Relaxed surfaces of ZrTiSi2 (Pmn21)

Miller indices refer to the conventional cell with roughly a = 3.7 Å, b = 6.8 Å, c = 5.2 Å. A slab's termination, or an adsorbate's site, needn't be the most stable one. Unless it was free, the lattice is the bulk crystal's, which may come from another functional.

A (120) slab with O added as an adsorbate (OSi32Ti16Zr16), relaxed in RPBE with the first 32 atoms held:
65
Lattice="-10.4322 0 0 -5.2161 -10.1321 0 0 0 23.5372" pbc="T T F"
Si -7.929 -1.025 6.166
Si -2.713 -1.025 6.166
Si -9.01 -5.939 6.304
Si -3.793 -5.939 6.304
Zr -13.028 -8.448 6.589
Zr -7.811 -8.448 6.589
Ti -9.142 -3.404 6.664
Ti -3.926 -3.404 6.664
Si -11.692 -2.843 6.854
Si -6.476 -2.843 6.854
Si -10.469 -7.752 6.988
Si -5.253 -7.752 6.988
Ti -11.717 -5.441 7.091
Ti -6.501 -5.441 7.091
Zr -10.441 -0.39 7.054
Zr -5.224 -0.39 7.054
Si -7.843 -3.797 8.803
Si -2.627 -3.797 8.803
Si -14.304 -8.724 8.922
Si -9.088 -8.724 8.922
Ti -9.118 -6.12 8.985
Ti -3.902 -6.12 8.985
Zr -7.814 -1.044 9
Zr -2.598 -1.044 9
Ti -11.732 -8.177 9.472
Ti -6.516 -8.177 9.472
Zr -10.419 -3.127 9.472
Zr -5.203 -3.127 9.472
Si -11.626 -5.583 9.63
Si -6.41 -5.583 9.63
Si -10.521 -0.373 9.761
Si -5.304 -0.373 9.761
Si -13.126 -6.551 11.297
Si -7.908 -6.563 11.268
Si -9.02 -1.345 11.409
Si -3.798 -1.348 11.407
Ti -14.347 -8.873 11.565
Ti -9.119 -8.887 11.559
Zr -7.811 -3.803 11.567
Zr -2.587 -3.804 11.56
Zr -10.408 -5.884 12.035
Zr -5.209 -5.888 12.036
Ti -6.503 -0.809 12.048
Si -11.692 -8.332 12.099
Si -6.482 -8.344 12.124
Ti -1.291 -0.81 12.053
Si -10.449 -3.136 12.234
Si -5.235 -3.138 12.235
Ti -9.114 -1.502 13.945
Ti -3.886 -1.47 13.943
Si -13.047 -9.362 13.962
Zr -7.857 -6.556 13.971
Si -7.849 -9.311 14.06
Zr -13.098 -6.574 14.062
Si -3.864 -4.047 14.144
Si -9.089 -4.092 14.186
Zr -10.419 -8.61 14.434
Ti -11.754 -3.525 14.375
Ti -6.536 -3.502 14.392
Zr -5.172 -8.579 14.495
Si -6.382 -0.989 14.737
Si -1.175 -0.988 14.746
Si -10.562 -5.906 14.87
Si -5.447 -5.82 14.884
O -4.27 -6.915 15.575

A (120) slab with O added as an adsorbate (OSi32Ti16Zr16), relaxed in RPBE with the first 32 atoms held:
65
Lattice="-10.4322 0 0 -5.2161 -10.1321 0 0 0 23.5372" pbc="T T F"
Si -7.929 -1.025 6.166
Si -2.713 -1.025 6.166
Si -9.01 -5.939 6.304
Si -3.793 -5.939 6.304
Zr -13.028 -8.448 6.589
Zr -7.811 -8.448 6.589
Ti -9.142 -3.404 6.664
Ti -3.926 -3.404 6.664
Si -11.692 -2.843 6.854
Si -6.476 -2.843 6.854
Si -10.469 -7.752 6.988
Si -5.253 -7.752 6.988
Ti -11.717 -5.441 7.091
Ti -6.501 -5.441 7.091
Zr -10.441 -0.39 7.054
Zr -5.224 -0.39 7.054
Si -7.843 -3.797 8.803
Si -2.627 -3.797 8.803
Si -14.304 -8.724 8.922
Si -9.088 -8.724 8.922
Ti -9.118 -6.12 8.985
Ti -3.902 -6.12 8.985
Zr -7.814 -1.044 9
Zr -2.598 -1.044 9
Ti -11.732 -8.177 9.472
Ti -6.516 -8.177 9.472
Zr -10.419 -3.127 9.472
Zr -5.203 -3.127 9.472
Si -11.626 -5.583 9.63
Si -6.41 -5.583 9.63
Si -10.521 -0.373 9.761
Si -5.304 -0.373 9.761
Si -13.126 -6.556 11.277
Si -7.918 -6.556 11.274
Si -9.022 -1.354 11.4
Si -3.801 -1.34 11.434
Ti -14.332 -8.887 11.567
Ti -9.129 -8.879 11.557
Zr -7.816 -3.807 11.561
Zr -2.59 -3.793 11.568
Zr -10.429 -5.884 12.039
Zr -5.212 -5.884 12.034
Ti -6.527 -0.809 12.047
Ti -1.282 -0.81 12.05
Si -11.695 -8.341 12.117
Si -6.475 -8.338 12.111
Si -10.451 -3.138 12.245
Si -5.243 -3.127 12.218
Ti -9.071 -1.503 13.933
Si -7.85 -9.281 13.991
Zr -13.044 -6.561 13.983
Zr -7.845 -6.53 13.978
Ti -3.802 -1.552 14.026
Si -13.059 -9.321 14.057
Si -3.932 -4.171 14.072
Si -9.099 -4.09 14.192
Zr -10.403 -8.619 14.447
Ti -11.794 -3.486 14.415
Ti -6.543 -3.53 14.361
Zr -5.186 -8.583 14.454
Si -6.354 -0.999 14.735
Si -1.019 -0.888 14.758
Si -10.55 -5.907 14.882
Si -5.353 -5.915 14.882
O -2.229 -1.949 15.411
